Relaxed structures: Fm-3m RaF2(110) on Fm-3m BaSe(100)

3 cells of RaF2(110) on 4 of BaSe(100), with [001] along [001]; the film is strained by +4.0% and −1.9% in the plane and −1.5% along its normal. The learned potential PET-MAD placed the film on the substrate, for up to three pairs of terminations. DFT then relaxed up to 6 Å on each side of the interface, with the rest of the substrate held and the rest of the film rigid, and the same atoms of each slab alone.

The interface (24 Ba, 54 F, 27 Ra and 24 Se atoms), relaxed in r2SCAN+rVV10:
129
Lattice="4.6734 4.6734 0 -9.3468 9.3468 0 0 0 50.4" pbc="T T F"
Se 0.002 0.005 6.613
Ba -2.334 2.341 6.636
Ba 2.339 2.34 6.636
Se -4.672 4.679 6.613
Se 0.002 4.679 6.613
Ba -7.008 7.014 6.636
Ba -2.334 7.014 6.636
Se -4.672 9.352 6.613
Ba 0.003 0.005 9.865
Se -2.335 2.343 9.871
Se 2.338 2.343 9.871
Ba -4.67 4.679 9.865
Ba 0.003 4.679 9.865
Se -7.008 7.017 9.871
Se -2.335 7.017 9.871
Ba -4.67 9.352 9.865
Se 0 0 13.186
Ba -2.337 2.337 13.186
Ba 2.337 2.337 13.186
Se -4.673 4.673 13.186
Se 0 4.673 13.186
Ba -7.01 7.01 13.186
Ba -2.337 7.01 13.186
Se -4.673 9.347 13.186
Ba 0 0 16.491
Se -2.337 2.337 16.491
Se 2.337 2.337 16.491
Ba -4.673 4.673 16.491
Ba 0 4.673 16.491
Se -7.01 7.01 16.491
Se -2.337 7.01 16.491
Ba -4.673 9.347 16.491
Se -0.03 4.639 19.744
Ba 2.308 6.978 19.742
Se -4.666 4.69 19.827
Ba -2.348 7.039 19.801
Se -4.715 9.301 19.806
Se -9.327 9.35 19.827
Ba -6.978 11.668 19.8
Ba -2.379 11.637 19.878
Ba -0.087 4.58 22.86
Se 2.257 6.925 22.981
Se 2.385 2.393 23.063
Se -2.273 7.051 23.065
Ba -4.818 9.196 23.137
Ba 0.007 0.135 23.201
Ba -4.532 4.675 23.202
Se -2.485 11.53 23.469
F 4.056 5.221 25.746
F 0.555 8.731 25.746
F -4.838 9.178 25.715
Ra 1.28 5.946 26.216
Ra -2.139 8.831 26.296
Ra -5.189 11.875 26.295
F 1.679 3.396 26.46
F -1.267 6.358 26.471
F -3.25 10.768 27.697
Ra 0.351 1.941 28.264
Ra -2.728 5.022 28.262
F 2.321 6.993 28.296
F -3.304 7.646 28.332
Ra -6.007 8.01 28.28
F -0.703 9.966 28.29
F -6.373 10.715 28.333
F -4.056 13.314 28.289
F -0.009 4.658 28.358
F 1.504 3.024 30.496
F 3.823 5.388 30.5
F -1.647 6.175 30.495
F 0.716 8.494 30.501
Ra -2.047 8.914 30.484
F -4.806 9.213 30.478
F -2.378 11.641 30.539
Ra -5.104 11.97 30.485
Ra 1.099 5.771 30.554
Ra 0.32 1.873 32.73
F -0.069 4.605 32.728
Ra -2.796 4.989 32.73
F 2.262 6.933 32.728
F -3.184 7.721 32.728
Ra -5.912 8.105 32.73
F -0.853 10.049 32.728
F -6.3 10.836 32.728
F -3.969 13.164 32.728
F 1.483 3.039 34.943
F 3.826 5.384 34.942
Ra 1.098 5.768 34.944
F -1.632 6.154 34.943
F 0.71 8.5 34.942
Ra -2.017 8.883 34.944
F -4.748 9.27 34.943
F -2.405 11.615 34.942
Ra -5.133 11.999 34.944
Ra 0.32 1.873 37.158
F -0.069 4.605 37.156
Ra -2.796 4.989 37.158
F 2.262 6.933 37.157
F -3.184 7.721 37.156
Ra -5.912 8.105 37.158
F -0.853 10.049 37.157
F -6.3 10.836 37.156
F -3.969 13.164 37.157
F 1.483 3.039 39.371
F 3.826 5.384 39.371
Ra 1.098 5.768 39.372
F -1.632 6.154 39.371
F 0.71 8.5 39.371
Ra -2.017 8.883 39.372
F -4.748 9.27 39.371
F -2.405 11.615 39.371
Ra -5.133 11.999 39.372
F -0.036 4.625 41.641
F 2.243 6.896 41.644
F -3.152 7.741 41.641
F -0.872 10.011 41.644
F -6.268 10.857 41.641
F -3.988 13.127 41.644
Ra 0.326 1.869 41.736
Ra -2.789 4.984 41.736
Ra -5.905 8.1 41.736
F 1.578 3.111 43.761
F 3.754 5.284 43.766
Ra 1.106 5.759 43.847
F -1.538 6.226 43.761
F 0.638 8.4 43.766
Ra -2.01 8.875 43.847
F -4.653 9.342 43.761
F -2.478 11.516 43.766
Ra -5.126 11.99 43.847

The strained slab of Fm-3m RaF2(110) alone (54 F and 27 Ra atoms), relaxed in r2SCAN+rVV10:
81
Lattice="4.6734 4.6734 0 -9.3468 9.3468 0 0 0 32" pbc="T T F"
F 1.497 3.07 7.212
F 3.645 5.218 7.212
F -1.618 6.186 7.212
F 0.53 8.334 7.212
F -4.734 9.301 7.212
F -2.586 11.449 7.212
Ra 1.013 5.703 7.266
Ra -2.102 8.818 7.266
Ra -5.218 11.934 7.266
Ra 0.235 1.808 9.284
Ra -2.881 4.924 9.284
Ra -5.997 8.04 9.284
F -0.14 4.549 9.364
F 2.167 6.856 9.364
F -3.256 7.665 9.364
F -0.949 9.972 9.364
F -6.372 10.78 9.364
F -4.065 13.087 9.364
F 1.395 2.97 11.571
F 3.745 5.32 11.571
Ra 1.012 5.703 11.602
F -1.721 6.086 11.571
F 0.629 8.436 11.571
Ra -2.103 8.819 11.602
F -4.836 9.201 11.571
F -2.486 11.551 11.571
Ra -5.219 11.935 11.602
Ra 0.233 1.808 13.815
F -0.155 4.54 13.813
Ra -2.882 4.924 13.815
F 2.176 6.868 13.814
F -3.27 7.656 13.813
Ra -5.998 8.04 13.815
F -0.939 9.984 13.814
F -6.386 10.771 13.813
F -4.055 13.099 13.814
F 1.397 2.974 16.028
F 3.74 5.319 16.027
Ra 1.012 5.703 16.029
F -1.718 6.089 16.028
F 0.624 8.435 16.027
Ra -2.103 8.819 16.029
F -4.834 9.205 16.028
F -2.491 11.55 16.027
Ra -5.219 11.934 16.029
Ra 0.233 1.808 18.243
F -0.155 4.54 18.242
Ra -2.882 4.924 18.243
F 2.176 6.868 18.242
F -3.27 7.656 18.242
Ra -5.998 8.04 18.243
F -0.939 9.984 18.242
F -6.386 10.771 18.242
F -4.055 13.099 18.242
F 1.397 2.974 20.457
F 3.74 5.319 20.456
Ra 1.012 5.703 20.458
F -1.718 6.089 20.457
F 0.624 8.435 20.456
Ra -2.103 8.819 20.458
F -4.834 9.205 20.457
F -2.491 11.55 20.456
Ra -5.219 11.934 20.458
F -0.122 4.56 22.727
F 2.157 6.831 22.73
F -3.238 7.676 22.727
F -0.958 9.946 22.73
F -6.354 10.791 22.727
F -4.074 13.062 22.73
Ra 0.24 1.804 22.821
Ra -2.875 4.919 22.821
Ra -5.991 8.035 22.821
F 1.492 3.046 24.846
F -1.624 6.161 24.846
F -4.739 9.277 24.846
F 3.668 5.219 24.851
Ra 1.02 5.694 24.933
F 0.552 8.335 24.851
Ra -2.096 8.81 24.933
F -2.564 11.451 24.851
Ra -5.212 11.925 24.933
